Relaxed structures: P-3m1 Co2AlSi2(01-11) on Pbcm PbO(100)

5 cells of Co2AlSi2(01-11) on 4 of PbO(100), with [5-4-13] along [01-2]; the film is strained by −2.7% and −3.2% in the plane and +2.5% along its normal. The learned potential PET-MAD placed the film on the substrate, for up to three pairs of terminations. DFT then relaxed up to 6 Å on each side of the interface, with the rest of the substrate held and the rest of the film rigid, and the same atoms of each slab alone.

The interface (25 Al, 50 Co, 64 O, 64 Pb and 50 Si atoms), relaxed in r2SCAN+rVV10:
253
Lattice="9.448 5.5022 0 -9.448 5.5022 0 0 0 50.4" pbc="T T F"
Pb -1.169 2.788 7.27
Pb 3.555 2.788 7.27
Pb -8.255 5.419 7.268
Pb -3.531 5.42 7.268
Pb 1.193 5.42 7.268
Pb 5.917 5.42 7.268
Pb -1.169 8.29 7.27
Pb 3.555 8.29 7.27
O -3.53 3.232 7.834
O 1.194 3.232 7.834
O -5.893 4.978 7.832
O -1.169 4.978 7.832
O 3.555 4.978 7.832
O 8.279 4.978 7.832
O -3.53 8.734 7.834
O 1.194 8.734 7.834
O -1.167 2.225 9.426
O 3.557 2.225 9.426
O -8.256 5.987 9.424
O -3.532 5.987 9.424
O 1.192 5.987 9.424
O 5.916 5.987 9.424
O -1.167 7.727 9.426
O 3.557 7.727 9.426
Pb -3.528 2.67 9.991
Pb 1.196 2.67 9.991
Pb -5.891 5.541 9.988
Pb -1.167 5.541 9.988
Pb 3.558 5.541 9.988
Pb 8.281 5.541 9.988
Pb -3.528 8.172 9.991
Pb 1.196 8.172 9.991
Pb -1.181 2.809 13.199
Pb 3.543 2.809 13.199
Pb -8.267 5.444 13.199
Pb -3.543 5.444 13.199
Pb 1.181 5.444 13.199
Pb 5.905 5.444 13.199
Pb -1.181 8.311 13.199
Pb 3.543 8.311 13.199
O -3.543 3.254 13.769
O 1.181 3.254 13.769
O -5.905 4.999 13.769
O -1.181 4.999 13.769
O 3.543 4.999 13.769
O 8.267 4.999 13.769
O -3.543 8.756 13.769
O 1.181 8.756 13.769
O -1.181 2.248 15.361
O 3.543 2.248 15.361
O -8.267 6.005 15.361
O -3.543 6.005 15.361
O 1.181 6.005 15.361
O 5.905 6.005 15.361
O -1.181 7.75 15.361
O 3.543 7.75 15.361
Pb -3.543 2.693 15.931
Pb 1.181 2.693 15.931
Pb -5.905 5.56 15.931
Pb -1.181 5.56 15.931
Pb 3.543 5.56 15.931
Pb 8.267 5.56 15.931
Pb -3.543 8.195 15.931
Pb 1.181 8.195 15.931
Pb -1.181 2.809 19.114
Pb 3.543 2.809 19.114
Pb -8.267 5.444 19.114
Pb -3.543 5.444 19.114
Pb 1.181 5.444 19.114
Pb 5.905 5.444 19.114
Pb -1.181 8.311 19.114
Pb 3.543 8.311 19.114
O -3.543 3.254 19.685
O 1.181 3.254 19.685
O -5.905 4.999 19.685
O -1.181 4.999 19.685
O 3.543 4.999 19.685
O 8.267 4.999 19.685
O -3.543 8.756 19.685
O 1.181 8.756 19.685
O -1.181 2.248 21.276
O 3.543 2.248 21.276
O -8.267 6.005 21.276
O -3.543 6.005 21.276
O 1.181 6.005 21.276
O 5.905 6.005 21.276
O -1.181 7.75 21.276
O 3.543 7.75 21.276
Pb -3.543 2.693 21.846
Pb 1.181 2.693 21.846
Pb -5.905 5.56 21.846
Pb -1.181 5.56 21.846
Pb 3.543 5.56 21.846
Pb 8.267 5.56 21.846
Pb -3.543 8.195 21.846
Pb 1.181 8.195 21.846
Pb 3.488 2.904 25.042
Pb -1.182 8.434 25.003
Pb -1.191 2.867 25.123
Pb -3.486 5.51 25.091
Pb 1.098 5.514 25.093
Pb -8.208 5.55 25.066
Pb 5.845 5.553 25.055
Pb 3.584 8.402 25.052
O 8.262 5.113 25.535
O 1.157 3.327 25.648
O -5.871 5.08 25.637
O 3.492 5.086 25.608
O -3.568 8.865 25.551
O 1.191 8.861 25.563
O -3.538 3.324 25.653
O -1.194 5.043 25.804
O 3.538 2.345 27.205
O 5.883 6.048 27.235
O -8.258 6.052 27.245
O -3.518 6.136 27.224
O 1.135 6.126 27.232
O 3.532 7.829 27.213
O -1.189 7.929 27.171
O -1.188 2.251 27.27
Pb 8.266 5.54 27.724
Pb 1.219 8.345 27.733
Pb -3.584 8.36 27.72
Pb -3.527 2.726 27.83
Pb 1.145 2.735 27.825
Pb 3.44 5.649 27.787
Pb -5.809 5.678 27.808
Pb -1.199 5.82 27.909
Si -3.164 7.441 30.678
Si 0.679 7.441 30.69
Si -1.246 1.905 30.794
Si 2.503 1.923 30.772
Co -1.241 6.237 30.767
Si 4.448 7.423 30.776
Co -5.054 6.216 30.921
Co 2.561 6.212 30.95
Al -1.245 10.267 30.911
Co 0.633 0.687 31.043
Co 6.323 6.188 31.044
Al -6.927 4.805 31.067
Al -3.136 4.845 31.091
Al 0.647 4.839 31.089
Al 4.436 4.799 31.052
Co -5.031 3.792 31.898
Co -1.245 3.791 31.889
Co 2.543 3.791 31.899
Co 6.331 3.774 31.881
Co 0.624 9.278 31.885
Si -3.133 2.482 32.339
Si 0.642 2.481 32.341
Si -5.018 7.968 32.313
Si -1.246 7.953 32.276
Si 2.529 7.971 32.32
Si -5.024 5.643 33.234
Si -1.245 5.646 33.189
Si 2.534 5.642 33.244
Si -8.802 5.634 33.28
Si 6.312 5.634 33.28
Co -6.919 4.356 33.628
Co -3.134 4.368 33.629
Co 0.645 4.367 33.63
Co 4.429 4.355 33.625
Co -1.246 9.86 33.609
Al -3.131 8.624 34.148
Al 0.641 8.625 34.149
Al -5.023 3.138 34.159
Al -1.245 3.148 34.161
Al 2.534 3.135 34.158
Co -5.026 7.38 34.641
Co -1.245 7.371 34.624
Co 2.537 7.382 34.644
Co -3.132 1.888 34.654
Co 0.642 1.887 34.655
Si -6.912 6.075 35.041
Si -3.133 6.072 35.044
Si 0.643 6.072 35.044
Si 4.424 6.075 35.04
Si 8.203 6.075 35.036
Si -3.135 3.749 36.003
Si 0.644 3.749 36.003
Si 4.424 3.749 36.003
Si -1.245 9.252 36.003
Si 2.534 9.252 36.003
Co -1.245 2.444 36.41
Co 2.534 2.444 36.41
Co -3.134 7.946 36.41
Co 0.645 7.946 36.41
Co 4.424 7.946 36.41
Al 0.645 1.208 36.912
Al -5.023 6.71 36.912
Al -1.244 6.71 36.912
Al 2.535 6.71 36.912
Al 6.314 6.71 36.912
Co -6.913 5.469 37.411
Co -3.134 5.469 37.411
Co 0.645 5.469 37.411
Co 4.424 5.469 37.411
Co 8.203 5.469 37.411
Si -5.024 4.163 37.817
Si -1.244 4.163 37.817
Si 2.535 4.163 37.817
Si 6.314 4.163 37.817
Si 0.645 9.665 37.817
Si -1.245 1.832 38.781
Si 2.534 1.832 38.781
Si -3.135 7.334 38.781
Si 0.644 7.334 38.781
Si 4.423 7.334 38.781
Co 0.645 0.526 39.162
Co -5.024 6.029 39.162
Co -1.245 6.029 39.162
Co 2.534 6.029 39.162
Co 6.313 6.029 39.162
Al -6.913 4.776 39.662
Al -3.134 4.776 39.662
Al 0.645 4.776 39.662
Al 4.425 4.776 39.662
Al -1.244 10.278 39.662
Co -5.024 3.55 40.174
Co -1.245 3.55 40.174
Co 2.535 3.55 40.174
Co -3.134 9.052 40.174
Co 0.645 9.052 40.174
Si -3.134 2.255 40.585
Si 0.646 2.255 40.585
Si -5.023 7.757 40.585
Si -1.244 7.757 40.585
Si 2.535 7.757 40.585
Si -8.804 5.421 41.495
Si -5.024 5.421 41.495
Si -1.245 5.421 41.495
Si 2.534 5.421 41.495
Si 6.313 5.421 41.495
Co -6.914 4.119 41.927
Co -3.135 4.119 41.927
Co 0.644 4.119 41.927
Co 4.423 4.119 41.927
Co -1.246 9.622 41.927
Co 0.644 1.667 42.828
Al -5.024 3.06 42.756
Al -1.245 3.06 42.756
Al 2.534 3.06 42.756
Co -5.025 7.17 42.828
Co -1.246 7.17 42.828
Co 2.534 7.17 42.828
Co 6.313 7.17 42.828
Al -3.135 8.563 42.756
Al 0.645 8.563 42.756
Si -6.914 5.981 43.108
Si -3.135 5.981 43.108
Si 0.644 5.981 43.108
Si 4.423 5.981 43.108
Si 8.202 5.981 43.108

The strained slab of P-3m1 Co2AlSi2(01-11) alone (25 Al, 50 Co and 50 Si atoms), relaxed in r2SCAN+rVV10:
125
Lattice="9.448 5.5022 0 -9.448 5.5022 0 0 0 25.6" pbc="T T F"
Si -1.243 1.928 6.651
Si 2.536 1.928 6.651
Si -3.133 7.43 6.651
Si 0.646 7.43 6.651
Si 4.425 7.431 6.651
Co 0.646 0.728 6.905
Al -6.912 4.825 6.885
Al -3.133 4.824 6.885
Al 0.646 4.824 6.885
Al 4.425 4.824 6.885
Al 8.204 4.825 6.886
Co -5.023 6.23 6.905
Co -1.244 6.23 6.905
Co 2.536 6.23 6.905
Co 6.315 6.231 6.905
Co -5.023 3.819 7.767
Co -1.243 3.819 7.767
Co 2.536 3.819 7.767
Co 6.315 3.819 7.767
Co 0.646 9.322 7.767
Si -3.133 2.508 8.218
Si 0.646 2.508 8.218
Si -5.023 8.011 8.218
Si -1.243 8.011 8.218
Si 2.536 8.011 8.218
Si -8.802 5.681 9.15
Si -5.023 5.681 9.15
Si -1.243 5.681 9.15
Si 2.536 5.681 9.15
Si 6.315 5.681 9.15
Co -6.912 4.404 9.502
Co -3.133 4.404 9.502
Co 0.646 4.404 9.502
Co 4.425 4.404 9.502
Co -1.243 9.907 9.502
Al -5.023 3.171 10.041
Al -1.243 3.171 10.041
Al 2.536 3.171 10.041
Al -3.133 8.674 10.041
Al 0.646 8.674 10.041
Co -3.133 1.926 10.542
Co 0.646 1.926 10.542
Co -5.022 7.428 10.542
Co -1.243 7.428 10.542
Co 2.536 7.428 10.542
Si -6.912 6.116 10.931
Si -3.133 6.116 10.931
Si 0.646 6.116 10.931
Si 4.426 6.116 10.931
Si 8.205 6.116 10.931
Si -3.133 3.79 11.895
Si 0.646 3.79 11.895
Si 4.425 3.79 11.895
Si -1.244 9.292 11.895
Si 2.536 9.292 11.895
Co -1.243 2.485 12.302
Co 2.536 2.485 12.302
Co -3.133 7.987 12.302
Co 0.646 7.987 12.302
Co 4.426 7.987 12.302
Al 0.647 1.249 12.804
Al -5.022 6.751 12.804
Al -1.243 6.751 12.804
Al 2.537 6.751 12.804
Al 6.316 6.751 12.804
Co -6.912 5.51 13.303
Co -3.133 5.51 13.303
Co 0.646 5.51 13.303
Co 4.426 5.51 13.303
Co 8.205 5.51 13.303
Si -5.022 4.203 13.709
Si -1.243 4.203 13.709
Si 2.536 4.203 13.709
Si 6.316 4.203 13.709
Si 0.647 9.705 13.709
Si -1.244 1.873 14.674
Si 2.535 1.873 14.674
Si -3.133 7.375 14.674
Si 0.646 7.375 14.674
Si 4.425 7.375 14.674
Co 0.646 0.567 15.054
Co -5.022 6.069 15.054
Co -1.243 6.069 15.054
Co 2.536 6.069 15.054
Co 6.315 6.069 15.054
Al -6.911 4.816 15.555
Al -3.132 4.816 15.555
Al 0.647 4.816 15.555
Al 4.426 4.816 15.555
Al 8.205 4.816 15.555
Co -5.022 3.59 16.066
Co -1.243 3.59 16.066
Co 2.536 3.59 16.066
Co -3.133 9.092 16.066
Co 0.646 9.092 16.066
Si -3.132 2.296 16.477
Si 0.647 2.296 16.477
Si -5.021 7.798 16.477
Si -1.242 7.798 16.477
Si 2.537 7.798 16.477
Si -8.802 5.462 17.387
Si -5.023 5.462 17.387
Si -1.244 5.462 17.387
Si 2.535 5.462 17.387
Si 6.315 5.462 17.387
Co -6.913 4.16 17.82
Co -3.134 4.16 17.82
Co 0.646 4.16 17.82
Co 4.425 4.16 17.82
Co -1.244 9.662 17.82
Al -5.023 3.101 18.649
Al -1.244 3.101 18.649
Al 2.535 3.101 18.649
Al -3.133 8.603 18.649
Al 0.646 8.603 18.649
Co 0.646 1.708 18.72
Co -5.023 7.21 18.72
Co -1.244 7.21 18.72
Co 2.535 7.21 18.72
Co 6.314 7.21 18.72
Si -6.913 6.022 19
Si -3.134 6.022 19
Si 0.646 6.022 19
Si 4.425 6.022 19
Si 8.204 6.022 19
